Relaxed surfaces of InAsS4 (I-4)

Miller indices refer to the conventional cell with roughly a = 5.9 Å, c = 9.4 Å. A slab's termination, or an adsorbate's site, needn't be the most stable one. Unless it was free, the lattice is the bulk crystal's, which may come from another functional.

A (101) slab (6 As, 6 In and 24 S atoms), relaxed in r2SCAN+rVV10 with the first 12 atoms held:
36
Lattice="6.1662 0 0 0.8923 10.1126 0 0 0 27.9315" pbc="T T F"
S 6.291 4.878 12.036
S 3.654 9.934 12.036
S 3.209 3 13.479
S 6.738 8.056 13.479
In 0.892 3.681 14.076
In 4.422 8.737 14.076
S 6.052 1.559 14.894
S 3.415 6.615 14.894
As 3.975 2.073 15.293
As 1.339 7.13 15.293
S 2.987 0.231 15.896
S 6.516 5.287 15.896
S 4.412 2.575 7.046
S 4.706 4.573 7.272
S 1.353 6.889 8.425
S 3.823 9.603 8.489
In 3.218 5.381 9.087
In 3.996 1.542 9.295
S 1.14 7.972 10.147
As 0.344 3.581 10.254
As 3.288 8.611 10.367
S 2.665 3.365 10.451
S 5.94 1.498 10.806
S 4.401 6.794 10.763
S 3.684 3.528 16.883
S 0.991 8.529 16.909
S 0.615 1.66 18.274
S 4.064 6.533 18.414
In 4.47 2.346 18.925
In 1.754 7.212 18.895
S 3.473 0.117 19.549
S 0.68 5.225 19.867
As 1.436 0.67 20.066
As 4.774 5.829 20.435
S 1.351 8.934 20.675
S 3.961 3.774 20.829
